Relaxed structures: amorphous Zn35Si29Sn22In14 oxide

A learned potential made each cell by melting and quenching, and DFT then relaxed it at 0 K.

A cell of the glass, with its volume free (In6O60Si11Sn8Zn13), relaxed in r2SCAN+rVV10:
98
Lattice="10.7913 0 0 0 10.7913 0 0 0 10.7913" pbc="T T T"
O 6.981 5.928 0.048
O 2.663 9.252 0.026
Si 3.14 7.747 0.357
O 8.537 0.041 0.479
O 2.321 3.452 0.577
O 5.694 9.945 0.551
O 2.532 0.817 0.707
O 0.297 10.08 0.698
Zn 9.868 3.557 0.79
In 6.476 7.987 0.784
O 0.238 2 1.302
Si 1.835 2.161 1.434
O 0.246 4.978 1.533
Sn 2.295 5.325 1.509
O 8.762 8.04 1.522
Zn 4.287 10.667 1.567
O 8.453 2.699 1.875
O 2.982 7.361 1.935
O 4.187 4.682 2.055
In 9.565 0.7 2.171
O 5.795 7.02 2.406
O 5.283 1.162 2.891
O 2.475 2.292 2.909
O 6.43 4.33 2.922
O 8.933 5.094 2.885
Si 5.341 5.561 2.859
Si 7.976 3.805 2.974
Si 9.386 8.037 3.048
Zn 4.429 2.864 3.072
Si 10.647 5.31 3.13
O 9.983 9.541 3.299
O 4.187 9.736 3.339
O 1.682 5.357 3.429
O 10.535 6.944 3.351
Zn 3.825 7.844 3.612
O 6.769 9.977 3.989
Si 5.31 10.74 4.011
O 10.147 1.154 4.106
O 8.187 7.78 4.113
Zn 1.789 3.592 4.191
O 10.667 3.981 4.201
O 4.591 5.968 4.247
O 7.961 3.009 4.431
O 4.604 3.158 5.035
Si 7.453 8.903 5.02
Sn 9.724 2.624 5.346
In 10.512 10.209 5.318
O 5.033 0.375 5.534
Zn 6.44 3.4 5.583
O 3.6 7.862 5.6
O 1.873 10.713 5.797
O 6.652 5.279 5.887
O 2.1 3.034 5.971
O 6.439 8.173 6.049
O 8.534 9.649 6.005
Sn 5.147 6.555 6.102
Si 3.646 3.419 6.312
O 0.539 8.511 6.34
O 10.462 1.257 6.718
O 9.463 3.98 6.74
Sn 2.577 9.1 6.7
O 3.782 4.965 6.771
Zn 8.157 5.378 6.938
O 6.944 2.091 6.991
In 1.82 1.316 7.319
Sn 5.405 0.725 7.452
O 3.965 2.275 7.523
Zn 7.946 8.911 7.823
O 0.912 5.753 7.945
O 8.937 6.838 7.913
O 3.868 10.191 7.911
O 4.994 6.928 8.077
Sn 0.128 7.626 8.102
In 10.684 3.987 8.374
O 2.161 8.045 8.362
O 6.483 10.101 8.427
Zn 9.944 0.644 8.543
Si 7.383 2.652 8.53
O 7.223 4.273 8.532
In 2.961 6.041 8.503
O 9.76 9.519 8.642
O 1.436 2.753 8.75
Zn 5.008 8.781 8.877
O 8.869 2.15 8.965
O 1.23 0.139 9.139
O 6.187 1.838 9.354
Zn 5.798 5.334 9.431
Zn 3.097 3.162 9.543
O 4.081 4.687 9.605
Sn 8.67 6.304 9.935
O 7.773 8.262 9.888
O 9.632 4.595 10.011
O 10.404 7.408 10.12
Zn 6.827 0.318 10.369
O 4.611 7.659 10.495
O 2.258 6.466 10.59
Si 1.616 10.468 10.631
Sn 9.476 9.156 10.69

A cell of the glass, with its volume free (In4O60Si11Sn9Zn14), relaxed in r2SCAN+rVV10:
98
Lattice="10.629 0 0 0 10.629 0 0 0 10.629" pbc="T T T"
Sn 1.434 3.866 0.185
O 7.425 4.643 0.166
Si 7.856 7.635 0.413
O 2.58 5.479 0.511
Zn 3.051 0.688 0.696
O 7.587 1.149 0.665
O 7.842 9.233 0.728
O 6.376 7.1 0.853
Zn 0.382 6.702 1.018
O 10.352 10.446 1.244
O 2.725 2.657 1.298
In 8.926 3.755 1.254
O 5.04 4.165 1.355
O 8.935 6.904 1.416
O 5.105 9.366 1.424
Zn 2.808 8.445 1.527
O 0.346 4.107 1.856
Si 5.469 7.894 1.952
O 4.908 1.676 2.14
Si 4.089 3.104 2.1
Sn 8.534 0.072 2.181
O 2.643 10.222 2.18
O 4.109 7.147 2.443
O 1.156 7.613 2.472
O 8.856 2.113 2.644
Zn 1.143 0.066 2.99
O 8.093 4.816 2.986
O 6.792 0.109 3.319
Sn 8.273 6.832 3.349
O 6.436 7.778 3.27
Si 5.67 1.259 3.531
O 8.753 8.968 3.508
O 3.679 3.676 3.589
Zn 1.205 3.83 3.601
Si 0.91 6.989 3.932
O 6.278 2.617 4.141
In 3.969 5.888 4.098
O 10.457 0.419 4.18
Sn 8.156 3.208 4.233
O 1.859 5.683 4.211
O 10.055 6.349 4.157
O 4.536 0.799 4.601
Zn 6.861 9.137 4.584
O 10.179 3.545 4.713
O 5.782 5.309 4.755
O 1.794 2.334 4.884
O 1.006 8.185 5.049
Zn 9.964 9.319 4.963
O 7.738 7.043 5.387
Sn 3.677 2.314 5.508
O 8.506 1.74 5.63
Sn 10.623 1.783 5.714
Zn 9.948 5.148 5.849
Si 6.886 5.718 5.815
O 8.013 4.5 5.853
O 3.75 6.917 5.934
O 6.515 9.628 6.339
O 9.079 10.081 6.627
O 3.666 3.846 6.847
In 1.999 7.41 6.822
Sn 7.283 0.769 6.931
O 0.584 0.46 7.074
O 5.897 2.235 7.128
O 3.363 1.189 7.217
O 0.545 5.853 7.18
Zn 4.457 5.729 7.309
O 0.192 3.125 7.394
O 6.355 5.703 7.36
O 9.63 8.076 7.576
Si 10.377 9.684 7.629
Zn 1.849 4.339 7.679
Zn 7.67 8.646 7.727
Zn 7.036 3.868 7.94
O 1.285 8.988 7.865
Zn 2.209 0.094 8.244
O 8.439 2.214 8.297
O 8.947 4.724 8.367
Sn 4.275 2.374 8.546
Si 9.679 3.266 8.549
O 2.879 6.109 8.473
O 7.14 10.392 8.747
Sn 9.906 6.543 8.803
O 2.473 3.223 9.206
O 9.946 10.23 9.182
O 5.722 3.41 9.444
O 8.105 7.321 9.47
Zn 8.585 0.862 9.722
O 4.368 0.873 9.896
O 4.934 5.743 9.914
Si 3.408 6.362 10.042
O 10.21 2.913 10.079
O 1.667 10.581 10.114
O 0.155 5.471 10.183
O 3.328 7.906 10.398
O 0.212 8.17 10.353
Si 0.296 9.779 10.469
Si 5.834 4.573 10.62
In 6.046 10.494 10.616

A cell of the glass, with its volume free (In6O60Si11Sn8Zn13), relaxed in r2SCAN+rVV10:
98
Lattice="10.7026 0 0 0 10.7026 0 0 0 10.7026" pbc="T T T"
O 0.841 3.071 0.232
Zn 5.943 7.556 0.337
Zn 0.954 8.387 0.333
Zn 3.55 2.561 0.737
Si 5.854 4.8 0.718
O 4.655 0.812 0.831
Zn 1.364 1.036 0.923
Zn 9.717 2.569 0.859
Si 0.883 4.568 0.883
O 4.764 6.015 0.947
O 4.767 8.921 0.912
Zn 6.493 1.915 0.963
O 7.714 7.998 1.049
O 2.044 9.838 1.021
In 8.749 9.807 1.053
O 5.268 3.382 1.211
Sn 8.804 6.323 1.205
O 10.186 0.674 1.44
O 7.251 5.095 1.449
O 10.034 4.613 1.474
O 7.154 0.273 1.681
O 10.506 7.446 1.696
O 1.928 4.896 2.09
O 2.437 2.048 2.309
Sn 5.447 10.232 2.375
In 3.749 6.349 2.745
Zn 2.088 9.394 2.874
O 10.361 2.626 3.25
O 8.969 6.036 3.347
O 2.051 7.536 3.257
O 5.28 1.397 3.421
O 7.492 2.945 3.37
Zn 1.544 3.507 3.432
O 9.057 9.834 3.403
O 5.671 6.823 3.494
O 3.849 9.82 3.545
Sn 10.248 0.65 3.605
Sn 0.237 6.792 3.618
Sn 9.09 4.089 3.801
O 6.457 9.293 3.923
O 1.34 0.05 4.061
In 3.188 1.162 4.12
Si 6.128 2.558 4.167
O 5.166 3.851 4.375
O 0.368 4.929 4.519
O 3.254 5.611 4.596
Si 6.268 7.802 4.597
O 2.711 3.059 4.995
Zn 7.89 10.17 5.009
Si 3.825 4.228 5.224
O 10.373 7.676 5.317
O 7.711 7.546 5.389
Zn 3.859 9.262 5.499
O 9.52 0.664 5.61
O 6.433 1.994 5.665
O 9.079 3.526 5.716
O 5.25 7.93 5.875
O 3.797 0.379 5.988
Si 9.084 7.367 6.234
Zn 3.966 6.586 6.34
In 0.004 4.419 6.567
O 6.827 10.278 6.644
O 2.776 8.154 6.682
Zn 7.575 3.072 6.801
O 4.052 4.718 6.752
O 0.737 2.075 6.885
Si 10.237 0.999 7.038
Sn 5.338 0.877 7.144
O 9.198 5.964 7.06
O 6.736 4.7 7.314
O 8.933 8.483 7.515
O 4.205 2.34 7.807
O 0.046 10.351 7.796
O 9.209 1.73 8.108
O 1.314 4.353 8.099
O 0.605 7.755 8.112
Si 2.227 7.885 8.153
In 2.25 2.34 8.318
Zn 5.068 3.99 8.327
In 6.824 9.176 8.345
O 6.713 1.922 8.353
Si 10.248 8.945 8.448
O 2.895 6.436 8.553
Sn 7.616 5.729 8.702
O 4.964 10.197 8.705
O 6.482 7.352 9.1
Si 7.999 1.386 9.179
Si 2.214 5.136 9.23
O 2.486 8.818 9.437
O 7.94 10.516 9.578
O 3.244 3.988 9.723
O 6.146 4.729 9.815
O 9.072 5.926 9.947
O 2.49 1.113 9.951
O 10.08 9.009 10.052
Sn 3.696 10.182 10.334
O 1.253 5.69 10.437
O 8.134 2.299 10.523

A cell of the glass, with its volume free (In6O60Si11Sn8Zn13), relaxed in r2SCAN+rVV10:
98
Lattice="10.7328 0 0 0 10.7328 0 0 0 10.7328" pbc="T T T"
O 7.53 1.536 0.07
O 3.539 5.68 0.089
In 1.289 0.225 0.212
Si 4.543 10.013 0.262
Zn 6.592 3.532 0.417
O 8.926 5.974 0.48
O 3.54 0.513 0.571
O 10.111 1.508 0.835
O 3.962 8.587 0.825
O 0.062 4.534 0.9
O 6.029 10.023 0.931
O 1.161 7.307 0.979
Si 8.587 1.85 1.27
O 2.45 3.156 1.27
O 4.977 3.315 1.364
Zn 5.854 7.969 1.403
O 8.245 3.444 1.549
Zn 0.65 2.786 1.719
Zn 3.808 1.837 1.912
Sn 3.778 4.814 1.922
O 1.269 10.356 2.1
Sn 9.311 5.067 2.232
O 5.414 6.116 2.224
Si 1.268 6.879 2.527
O 8.108 1.142 2.696
O 2.12 5.544 2.747
O 10.429 6.691 2.925
O 7.886 6.191 3.191
Si 0.411 0.026 3.375
O 0.235 1.683 3.384
O 6.546 8.155 3.442
O 1.941 7.987 3.513
O 6.042 2.533 3.641
Si 6.246 6.508 3.578
O 9.844 9.77 3.666
O 3.625 1.692 3.918
O 4.063 4.272 3.895
In 8.969 7.874 3.916
Si 7.299 1.599 4.012
O 9.602 4.268 4.045
O 3.947 9.622 4.28
Si 4.649 2.836 4.414
O 4.293 6.996 4.447
Si 3.186 8.227 4.522
Zn 5.822 9.492 4.683
O 1.174 10.45 4.821
O 6.267 5.559 4.918
O 6.783 0.399 5.006
Zn 2.902 0.466 5.226
O 8.066 2.504 5.156
In 10.45 2.656 5.182
Zn 7.956 4.539 5.203
O 10.44 7.64 5.556
Sn 4.232 5.371 5.686
O 8.244 8.864 5.711
O 9.553 0.7 5.916
Sn 10.339 9.603 5.883
O 4.791 3.241 5.988
Zn 1.187 6.658 5.966
O 2.612 8.121 6.054
O 2.295 5.205 6.197
O 1.285 2.251 6.54
O 5.784 8.621 6.539
Sn 7.776 1.112 6.809
O 10.15 4.206 6.78
O 3.488 0.073 6.979
Si 7.331 8.633 7.044
O 7.621 4.135 7.176
Zn 1.365 4 7.451
O 5.042 5.492 7.472
In 3.945 8.909 7.551
O 0.047 9.923 7.766
Zn 0.335 1.15 7.87
O 6.213 1.71 7.906
Si 9.048 3.732 7.879
O 7.791 7.364 7.898
O 7.567 10.073 7.879
Sn 5.73 3.662 7.96
O 9.112 2.089 8.057
In 3.611 1.171 8.659
O 3.914 3.157 8.833
O 3.64 7.357 8.8
Zn 10.656 8.715 9.236
O 9.268 4.346 9.337
O 1.119 4.728 9.303
O 10.287 6.758 9.346
O 1.604 1.46 9.364
Zn 5.152 6.173 9.43
O 4.792 10.156 9.363
O 6.328 4.593 9.635
Sn 8.257 7.19 9.828
O 1.709 9.21 9.837
In 7.287 10.396 9.983
Zn 2.616 3.835 10.136
Si 10.432 5.222 10.109
O 8.897 9.074 10.217
O 6.371 7.491 10.337
Sn 2.635 7.521 10.473

A cell of the glass, with its volume free (In4O60Si11Sn9Zn14), relaxed in r2SCAN+rVV10:
98
Lattice="10.7816 0 0 0 10.7816 0 0 0 10.7816" pbc="T T T"
O 5.649 0.218 0.083
Sn 7.499 5.258 0.074
O 10.391 8.478 0.154
O 1.675 1.758 0.284
O 8.115 7.096 0.398
In 4.543 2.461 0.493
O 5.761 4.39 0.554
O 7.482 1.804 0.835
Si 4.362 5.26 0.801
O 1.792 9.932 0.801
O 0.161 3.886 0.86
O 7.977 9.853 0.883
O 5.453 8.28 1.059
Si 6.871 0.232 1.167
O 3.256 4.121 1.154
Si 2.102 0.629 1.362
O 3.655 0.992 1.639
O 8.38 4.519 1.771
Zn 0.583 8.335 1.979
Si 9.882 3.947 2.132
Zn 8.162 8.189 2.078
O 4.69 5.977 2.288
Si 5.246 7.582 2.437
Zn 1.846 4.874 2.482
O 1.743 6.828 2.633
O 6.473 0.417 2.72
O 1.318 0.865 2.788
O 9.482 2.505 2.755
Zn 7.411 2.821 2.779
O 5.402 2.977 2.808
O 6.706 7.447 3.116
O 10.714 4.819 3.185
O 9.714 8.259 3.212
Zn 4.729 1.209 3.314
O 4.154 8.254 3.411
O 1.604 9.293 3.753
Zn 10.322 1.409 4.019
O 2.739 3.9 4.005
Sn 4.701 4.485 3.994
Si 1.871 0.067 4.154
O 9.235 10.632 4.215
O 3.43 0.389 4.424
Sn 2.452 7.491 4.382
O 6.715 4.935 4.483
Si 9.459 9.065 4.639
Zn 7.497 0.508 4.744
Zn 4.531 9.576 4.728
O 7.62 2.465 4.781
Zn 7.342 6.817 4.806
Zn 10.345 5.079 5.01
O 3.78 5.982 5.028
O 0.927 0.771 5.275
O 8.054 8.579 5.318
O 6.095 10.214 5.337
Si 6.904 3.677 5.593
O 1.213 6.362 5.716
O 10.63 8.815 5.737
O 5.305 3.399 5.821
O 9.067 6.251 5.772
O 3.257 8.62 5.899
Sn 2.395 4.561 6.002
O 0.483 3.786 6.146
O 2.89 2.68 6.64
O 6.323 7.173 6.832
O 8.049 0.012 6.901
O 7.696 4.121 6.927
Sn 6.779 9.214 6.943
Sn 10.672 7.349 7.077
In 1.221 1.715 7.189
O 9.923 1.779 7.53
O 3.549 5.032 7.622
Sn 8.011 6.04 7.554
O 4.962 10.343 7.63
Zn 4.383 3.22 7.7
Sn 3.11 9.435 7.658
Zn 10.188 3.812 7.863
O 8.871 7.91 8.041
Si 8.953 0.615 8.06
O 9.957 5.667 8.178
O 1.316 8.268 8.166
O 1.975 0.119 8.405
In 4.734 6.456 8.444
Zn 5.772 0.735 8.895
O 3.963 8.304 8.998
O 9.697 10.274 8.985
O 7.814 1.309 9.083
O 0.863 3.17 9.051
O 6.73 5.852 9.088
O 6.873 9.19 9.055
O 4.972 2.429 9.286
In 0.842 9.623 9.734
O 8.395 3.759 9.896
Sn 8.619 8.693 9.961
Zn 5.208 9.086 10.21
Si 8.395 2.214 10.319
O 4.051 6.198 10.389
Si 0.49 2.712 10.529
O 9.925 1.763 10.578

A cell of the glass, with its volume free (In6O60Si11Sn8Zn13), relaxed in r2SCAN+rVV10:
98
Lattice="10.7507 0 0 0 10.7507 0 0 0 10.7507" pbc="T T T"
O 4.031 2.469 0.147
In 4.272 9.38 0.22
Sn 9.445 5.95 0.351
Zn 8.517 2.983 0.633
O 10.275 4.053 0.618
O 1.594 2.348 0.675
O 3.099 0.204 0.942
O 3.002 7.612 0.894
O 7.829 4.797 0.959
O 2.674 5.111 1.02
Sn 7.078 8.156 1.03
O 0.468 9.81 1.17
O 5.433 3.876 1.405
O 9.216 1.481 1.534
O 5.941 6.577 1.545
O 8.147 9.812 1.538
Si 6.453 5.085 1.782
O 8.856 7.256 1.827
Si 2.533 6.444 1.95
In 3.292 3.416 1.962
Zn 9.896 8.82 2
O 5.469 9.143 1.953
O 1.001 6.656 2.521
Zn 1.709 10.614 2.487
Sn 7.998 0.722 2.869
O 2.599 1.706 3.147
Zn 4.629 0.02 3.188
O 6.108 1.095 3.194
O 9.701 5.018 3.249
O 3.612 6.272 3.162
O 6.606 5.01 3.419
Zn 4.543 8.026 3.395
O 3.258 9.544 3.537
Si 0.221 5.848 3.745
O 4.042 3.535 3.908
O 8.856 10.336 4.25
O 0.747 10.471 4.229
O 1.373 4.839 4.297
O 8.061 2.264 4.406
In 8.252 4.334 4.504
Si 3.225 2.212 4.573
Sn 4.9 5.239 4.631
O 10.476 6.934 4.852
Zn 6.06 1.994 5.136
O 5.133 7.168 5.082
O 4.255 1.15 5.184
Zn 2.406 9.845 5.238
Si 10.192 10.498 5.158
O 2.216 2.816 5.687
O 6.018 3.971 5.782
Si 1.928 4.423 5.776
O 1.832 8.02 5.941
O 3.363 5.202 6.017
Si 0.234 7.769 6.157
O 10.188 9.203 6.162
O 10.145 0.968 6.272
Zn 8.523 1.967 6.331
O 9.099 4.204 6.342
O 6.796 0.832 6.748
Zn 6.302 9.719 6.73
In 3.615 7.283 6.755
O 4.432 9.293 6.755
O 2.06 0.068 6.87
O 0.889 4.799 6.882
O 7.545 8.471 7.444
O 10.514 7.225 7.594
Zn 5.51 4.408 7.673
Si 8.599 4.306 7.878
O 5.063 6.434 7.947
O 7.315 5.281 8.002
In 0.524 0.824 8.081
Sn 3.535 10.47 8.123
O 8.176 2.745 8.155
Zn 9.12 9.208 8.288
O 2.536 6.605 8.532
Sn 0.742 5.763 8.612
Sn 6.785 7.103 8.641
O 5.323 2.75 8.708
Sn 6.778 1.284 8.814
O 9.603 4.935 9.005
O 2.44 1.165 9.178
O 10.659 9.896 9.188
O 5.156 0.016 9.27
O 8.166 10.732 9.336
O 2.874 9.119 9.435
O 1.472 4.096 9.483
O 10.482 1.992 9.66
O 5.27 4.856 9.93
In 3.876 6.339 10.045
O 8.156 7.301 10.115
O 5.654 7.988 10.134
Zn 1.106 8.729 10.282
Si 0.546 3.197 10.418
Si 5.408 3.289 10.389
O 0.332 6.835 10.37
O 6.798 2.378 10.62
Zn 9.628 0.222 10.717
Si 2.779 1.445 10.712
